Relaxed crystal structures

Zr4GeC3 (P63/mmc), relaxed in r2SCAN:
{"group": "P6_3/mmc", "cell": {"a": 3.355, "c": 24.368}, "sites": [["Zr", "4e", 0, 0, 0.162], ["Zr", "4f", "1/3", "2/3", 0.0539], ["Ge", "2c", "1/3", "2/3", 0.25], ["C", "2a", 0, 0, 0], ["C", "4f", "1/3", "2/3", 0.6137]]}
